Relaxed crystal structures

Zr7GeO16 (P1), relaxed in r2SCAN:
{"group": "P1", "cell": {"a": 7.13, "b": 7.381, "c": 7.448, "alpha": 86.96, "beta": 123.57, "gamma": 66.13}, "sites": [["Ge", "1a", -0.0344, 0.6826, 0.3745], ["Zr", "1a", 0.4846, 0.1266, 0.8272], ["Zr", "1a", 0.4794, 0.5991, 0.8663], ["Zr", "1a", -0.0539, 0.1436, 0.3764], ["Zr", "1a", -0.0543, 0.1884, 0.8458], ["Zr", "1a", 0.486, 0.6344, 0.331], ["Zr", "1a", 0.4884, 0.0894, 0.3657], ["Zr", "1a", -0.0657, 0.6515, 0.8822], ["O", "1a", 0.6653, 0.5118, 0.688], ["O", "1a", 0.1505, 0.1306, 0.732], ["O", "1a", 0.1393, 0.8272, 0.5407], ["O", "1a", 0.6134, 0.7976, 0.8699], ["O", "1a", 0.2534, 0.9556, 0.1746], ["O", "1a", 0.7621, 0.5517, 0.255], ["O", "1a", 0.7541, 0.755, 0.5243], ["O", "1a", 0.2704, 0.6521, 0.9829], ["O", "1a", 0.6844, 0.9822, 0.1916], ["O", "1a", 0.1201, 0.6458, 0.236], ["O", "1a", 0.1659, 0.328, 0.04], ["O", "1a", 0.655, 0.2829, 0.4123], ["O", "1a", 0.2489, 0.4602, 0.6568], ["O", "1a", 0.755, 0.0198, 0.7555], ["O", "1a", 0.7373, 0.2635, 0.0184], ["O", "1a", 0.2609, 0.1599, 0.463]]}

ZrO2 (P21/c), no spin, relaxed in r2SCAN:
{"group": "P2_1/c", "cell": {"a": 5.154, "b": 5.226, "c": 5.331, "beta": 99.41}, "sites": [["Zr", "4e", 0.2239, 0.0421, 0.2903], ["O", "4e", 0.0503, 0.7427, 0.5222], ["O", "4e", 0.4311, 0.1671, 0.6554]]}

PbZr7O16 (P1), relaxed in r2SCAN:
{"group": "P1", "cell": {"a": 7.212, "b": 7.361, "c": 7.371, "alpha": 87.45, "beta": 119.26, "gamma": 61.09}, "sites": [["Pb", "1a", -0.009, 0.6412, 0.3923], ["Zr", "1a", 0.4974, 0.1187, 0.8464], ["Zr", "1a", 0.5037, 0.5984, 0.8701], ["Zr", "1a", -0.0019, 0.1476, 0.3803], ["Zr", "1a", 0.0014, 0.1311, 0.8981], ["Zr", "1a", 0.5002, 0.6184, 0.3544], ["Zr", "1a", 0.4941, 0.1067, 0.3656], ["Zr", "1a", -0.0021, 0.6492, 0.8807], ["O", "1a", 0.6419, 0.4621, 0.6722], ["O", "1a", 0.1402, 0.1454, 0.7196], ["O", "1a", 0.151, 0.8287, 0.5429], ["O", "1a", 0.6453, 0.7781, 0.859], ["O", "1a", 0.2468, 0.9714, 0.2521], ["O", "1a", 0.7498, 0.5252, 0.2429], ["O", "1a", 0.7408, 0.7479, 0.5275], ["O", "1a", 0.252, 0.7536, 0.9726], ["O", "1a", 0.624, 0.9758, 0.1624], ["O", "1a", 0.1454, 0.6458, 0.2159], ["O", "1a", 0.1366, 0.3317, 0.0374], ["O", "1a", 0.6424, 0.2806, 0.3553], ["O", "1a", 0.25, 0.47, 0.76], ["O", "1a", 0.7505, 0.029, 0.7424], ["O", "1a", 0.7482, 0.2427, 0.0279], ["O", "1a", 0.2542, 0.2435, 0.4734]]}

Zr7TiO16 (P1), relaxed in r2SCAN:
{"group": "P1", "cell": {"a": 7.097, "b": 7.325, "c": 7.299, "alpha": 87.04, "beta": 119.28, "gamma": 61.74}, "sites": [["Ti", "1a", -0.0135, 0.6578, 0.3856], ["Zr", "1a", 0.4942, 0.1238, 0.8424], ["Zr", "1a", 0.493, 0.6045, 0.8604], ["Zr", "1a", 0.0002, 0.1484, 0.3786], ["Zr", "1a", -0.0006, 0.1338, 0.8961], ["Zr", "1a", 0.511, 0.6167, 0.353], ["Zr", "1a", 0.5077, 0.098, 0.3706], ["Zr", "1a", -0.0073, 0.6444, 0.8781], ["O", "1a", 0.6585, 0.4634, 0.6776], ["O", "1a", 0.1535, 0.1289, 0.7267], ["O", "1a", 0.1372, 0.8288, 0.533], ["O", "1a", 0.6413, 0.7802, 0.8518], ["O", "1a", 0.2456, 0.9668, 0.2466], ["O", "1a", 0.7697, 0.5324, 0.2534], ["O", "1a", 0.7472, 0.7477, 0.5265], ["O", "1a", 0.2574, 0.736, 0.979], ["O", "1a", 0.6634, 0.9532, 0.1781], ["O", "1a", 0.1393, 0.632, 0.2376], ["O", "1a", 0.1636, 0.3201, 0.0377], ["O", "1a", 0.6465, 0.2832, 0.3584], ["O", "1a", 0.2359, 0.4762, 0.7232], ["O", "1a", 0.7575, 0.0264, 0.7467], ["O", "1a", 0.7404, 0.2522, 0.024], ["O", "1a", 0.2674, 0.2271, 0.4757]]}

Zr7SnO16 (P1), relaxed in r2SCAN:
{"group": "P1", "cell": {"a": 7.144, "b": 7.353, "c": 7.329, "alpha": 87.24, "beta": 119.25, "gamma": 61.51}, "sites": [["Sn", "1a", -0.0178, 0.6522, 0.3925], ["Zr", "1a", 0.4952, 0.1217, 0.8451], ["Zr", "1a", 0.4997, 0.6009, 0.8675], ["Zr", "1a", -0.0015, 0.1476, 0.3805], ["Zr", "1a", 0.0002, 0.132, 0.898], ["Zr", "1a", 0.4991, 0.6179, 0.3536], ["Zr", "1a", 0.4973, 0.1052, 0.368], ["Zr", "1a", -0.0043, 0.6464, 0.8836], ["O", "1a", 0.6498, 0.4625, 0.6756], ["O", "1a", 0.1465, 0.1361, 0.7237], ["O", "1a", 0.1445, 0.8273, 0.5376], ["O", "1a", 0.6426, 0.7794, 0.8552], ["O", "1a", 0.246, 0.9693, 0.25], ["O", "1a", 0.7597, 0.5295, 0.2495], ["O", "1a", 0.7458, 0.7488, 0.5263], ["O", "1a", 0.254, 0.7446, 0.9759], ["O", "1a", 0.641, 0.9677, 0.1688], ["O", "1a", 0.1435, 0.6359, 0.2267], ["O", "1a", 0.148, 0.3258, 0.0368], ["O", "1a", 0.6429, 0.2828, 0.3559], ["O", "1a", 0.2427, 0.4721, 0.7413], ["O", "1a", 0.7523, 0.029, 0.7447], ["O", "1a", 0.744, 0.2487, 0.0269], ["O", "1a", 0.2577, 0.2371, 0.4739]]}

HfZr7O16 (P1), relaxed in r2SCAN:
{"group": "P1", "cell": {"a": 7.18, "b": 7.319, "c": 7.32, "alpha": 87.63, "beta": 119.19, "gamma": 60.77}, "sites": [["Hf", "1a", -0.0006, 0.6324, 0.3998], ["Zr", "1a", 0.5003, 0.118, 0.8522], ["Zr", "1a", 0.4996, 0.6016, 0.8678], ["Zr", "1a", 0.0007, 0.1485, 0.3825], ["Zr", "1a", 0.0005, 0.1317, 0.8992], ["Zr", "1a", 0.4996, 0.6177, 0.3516], ["Zr", "1a", 0.5006, 0.1012, 0.3687], ["Zr", "1a", 0, 0.6482, 0.8829], ["O", "1a", 0.6423, 0.4619, 0.672], ["O", "1a", 0.1417, 0.1455, 0.7198], ["O", "1a", 0.1398, 0.8278, 0.5368], ["O", "1a", 0.6392, 0.7814, 0.8509], ["O", "1a", 0.2493, 0.9721, 0.2586], ["O", "1a", 0.7497, 0.53, 0.2415], ["O", "1a", 0.7502, 0.7419, 0.5277], ["O", "1a", 0.2489, 0.7583, 0.9717], ["O", "1a", 0.6439, 0.9601, 0.1726], ["O", "1a", 0.1397, 0.6461, 0.22], ["O", "1a", 0.1429, 0.3272, 0.0378], ["O", "1a", 0.641, 0.2807, 0.3529], ["O", "1a", 0.2485, 0.4723, 0.7565], ["O", "1a", 0.7487, 0.0292, 0.7412], ["O", "1a", 0.749, 0.2427, 0.0281], ["O", "1a", 0.2478, 0.2611, 0.4704]]}

Zr7TiO16 (P1), relaxed in HSEsol:
{"group": "P1", "cell": {"a": 7.033, "b": 7.226, "c": 7.208, "alpha": 87.4, "beta": 119.2, "gamma": 61.33}, "sites": [["Ti", "1a", -0.0098, 0.6528, 0.3894], ["Zr", "1a", 0.4943, 0.1235, 0.8446], ["Zr", "1a", 0.4925, 0.6051, 0.8616], ["Zr", "1a", 0.0003, 0.1516, 0.3796], ["Zr", "1a", 0.0002, 0.132, 0.8991], ["Zr", "1a", 0.5084, 0.6177, 0.3532], ["Zr", "1a", 0.5065, 0.0982, 0.3712], ["Zr", "1a", -0.0062, 0.6459, 0.8782], ["O", "1a", 0.6537, 0.4623, 0.6769], ["O", "1a", 0.1485, 0.1337, 0.7233], ["O", "1a", 0.1319, 0.829, 0.532], ["O", "1a", 0.6353, 0.7844, 0.8449], ["O", "1a", 0.2462, 0.9705, 0.254], ["O", "1a", 0.7636, 0.5336, 0.247], ["O", "1a", 0.7481, 0.744, 0.5253], ["O", "1a", 0.2526, 0.7462, 0.9791], ["O", "1a", 0.6601, 0.9509, 0.1781], ["O", "1a", 0.1333, 0.6385, 0.2325], ["O", "1a", 0.1592, 0.3205, 0.0377], ["O", "1a", 0.6411, 0.2862, 0.3527], ["O", "1a", 0.2358, 0.479, 0.7322], ["O", "1a", 0.7539, 0.0271, 0.7427], ["O", "1a", 0.7413, 0.2489, 0.0239], ["O", "1a", 0.2592, 0.2441, 0.474]]}
